Relaxed structures: R-3m RbTbS2(10-14) on F-43m CdS(110)

2 cells of RbTbS2(10-14) on 3 of CdS(110), with [1-210] along [1-10]; the film is strained by +2.1% and −1.6% in the plane and +0.3% along its normal. The learned potential PET-MAD placed the film on the substrate, for up to three pairs of terminations. DFT then relaxed up to 6 Å on each side of the interface, with the rest of the substrate held and the rest of the film rigid, and the same atoms of each slab alone.

The interface (33 Cd, 14 Rb, 61 S and 14 Tb atoms), relaxed in r2SCAN+rVV10:
122
Lattice="4.1451 0 0 0 17.5861 0 0 0 56" pbc="T T F"
S 2.08 1.59 7.175
S 2.08 7.452 7.175
S 2.08 13.314 7.175
Cd 0.007 0.443 7.823
Cd 0.007 6.305 7.823
Cd 0.007 12.167 7.823
Cd 2.078 2.965 9.271
Cd 2.078 8.827 9.271
Cd 2.078 14.689 9.271
S 0.005 4.418 9.441
S 0.005 10.28 9.441
S 0.005 16.142 9.441
S 2.076 1.511 11.412
S 2.076 7.373 11.412
S 2.076 13.235 11.412
Cd 0.003 0.048 11.506
Cd 0.003 5.91 11.506
Cd 0.003 11.772 11.506
Cd 2.072 2.931 13.516
S 0 4.397 13.516
Cd 2.072 8.793 13.516
S 0 10.258 13.516
Cd 2.072 14.655 13.516
S 0 16.121 13.516
Cd 0 0 15.589
S 2.072 1.466 15.589
Cd 0 5.862 15.589
S 2.072 7.328 15.589
Cd 0 11.724 15.589
S 2.072 13.19 15.589
Cd 2.072 2.931 17.661
S 0 4.397 17.661
Cd 2.072 8.793 17.661
S 0 10.258 17.661
Cd 2.072 14.655 17.661
S 0 16.121 17.661
Cd 0 0 19.734
S 2.072 1.466 19.734
Cd 0 5.862 19.734
S 2.072 7.328 19.734
Cd 0 11.724 19.734
S 2.072 13.19 19.734
Cd 2.072 2.931 21.806
S 0 4.397 21.806
Cd 2.072 8.793 21.806
S 0 10.258 21.806
Cd 2.072 14.655 21.806
S 0 16.121 21.806
S 2.072 7.155 23.777
Cd 4.144 11.814 23.797
S 2.072 13.194 23.797
Cd 0 0.021 23.888
S 2.072 1.551 23.976
Cd 4.144 5.706 24
Cd 2.071 8.934 25.514
S 4.144 10.27 25.754
S 4.144 15.956 25.825
Cd 2.071 14.495 25.972
Cd 2.072 2.927 26.134
S 4.144 4.508 26.32
S 2.072 7.966 27.847
S 2.072 12.844 27.815
Cd 4.144 6.568 27.918
Cd 4.144 17.309 27.911
S 2.071 1.224 28.038
Cd 4.144 11.469 28.009
Rb 2.072 4.216 29.986
S 4.144 16.075 30.196
S 4.144 6.744 30.547
Tb 2.072 8.604 30.568
S 4.144 10.534 30.593
Tb 2.071 0.283 30.701
Rb 2.071 13.492 30.728
S 4.144 2.038 30.999
S 2.072 8.8 33.318
S 2.072 0.003 33.41
Rb 4.145 6.163 33.632
Tb 4.144 10.619 33.558
Rb 4.144 15.083 33.565
Tb 4.144 1.901 33.652
S 2.072 12.461 33.812
S 2.072 3.704 33.875
S 0 1.79 36.371
S 0 10.584 36.371
Tb 2.071 3.626 36.6
Rb 2.072 8.024 36.602
Tb 2.071 12.419 36.6
Rb 2.072 16.817 36.602
S 4.143 5.464 36.834
S 4.143 14.257 36.834
S 2.072 3.606 39.373
S 2.072 12.399 39.373
Rb 4.144 1.046 39.605
Tb 4.144 5.442 39.602
Rb 4.144 9.84 39.605
Tb 4.144 14.235 39.602
S 2.071 7.279 39.836
S 2.071 16.072 39.836
S 0 5.422 42.375
S 0 14.215 42.375
Rb 2.072 2.862 42.607
Tb 2.071 7.257 42.604
Rb 2.072 11.655 42.607
Tb 2.071 16.05 42.604
S 4.143 0.302 42.838
S 4.143 9.095 42.838
S 2.072 7.203 45.384
S 2.072 15.996 45.384
Tb 4.143 0.217 45.608
Rb 0.001 4.69 45.615
Tb 4.143 9.011 45.608
Rb 0.001 13.483 45.615
S 2.07 2.1 45.729
S 2.07 10.893 45.729
S 0 0.299 48.357
Tb 2.069 2.19 48.358
S 0 9.092 48.357
Tb 2.069 10.983 48.358
S 4.144 3.877 48.795
Rb 2.075 6.517 48.842
S 4.144 12.671 48.795
Rb 2.075 15.31 48.842

The strained slab of R-3m RbTbS2(10-14) alone (14 Rb, 28 S and 14 Tb atoms), relaxed in r2SCAN+rVV10:
56
Lattice="4.1451 0 0 0 17.5861 0 0 0 32" pbc="T T F"
Rb 2.072 4.356 6.752
S 4.144 6.99 6.809
Rb 2.073 13.15 6.756
S 4.144 15.783 6.809
S 4.144 1.791 7.233
Tb 2.072 8.693 7.236
S 4.144 10.583 7.233
Tb 2.071 17.486 7.236
S 2.072 8.773 9.864
S 2.072 17.566 9.864
Tb 4.144 1.871 9.989
Rb 0.001 6.191 9.997
Tb 0 10.663 9.989
Rb 4.144 14.982 9.995
S 2.072 3.68 10.205
S 2.072 12.472 10.205
S 0.001 1.783 12.765
S 0.001 10.576 12.765
Tb 2.073 3.619 12.994
Rb 2.073 8.017 12.997
Tb 2.073 12.412 12.994
Rb 2.073 16.81 12.997
S 4.144 5.456 13.228
S 4.144 14.249 13.228
S 2.074 3.599 15.767
S 2.074 12.392 15.767
Rb 0 1.039 15.999
Tb 0 5.434 15.996
Rb 0 9.832 15.999
Tb 0 14.227 15.996
S 2.072 7.272 16.23
S 2.072 16.065 16.23
S 0.001 5.414 18.77
S 0.001 14.207 18.77
Rb 2.073 2.855 19.001
Tb 2.073 7.25 18.999
Rb 2.073 11.648 19.001
Tb 2.073 16.043 18.999
S 4.144 0.294 19.233
S 4.144 9.087 19.233
S 2.073 7.196 21.778
S 2.073 15.989 21.778
Tb 4.144 0.21 22.002
Rb 0.002 4.683 22.009
Tb 4.144 9.003 22.002
Rb 0.002 13.476 22.009
S 2.071 2.093 22.124
S 2.071 10.886 22.124
S 0.001 0.291 24.751
Tb 2.07 2.183 24.753
S 0.001 9.085 24.751
Tb 2.07 10.976 24.753
S 0 3.87 25.19
Rb 2.077 6.51 25.236
S 0 12.663 25.19
Rb 2.077 15.303 25.236
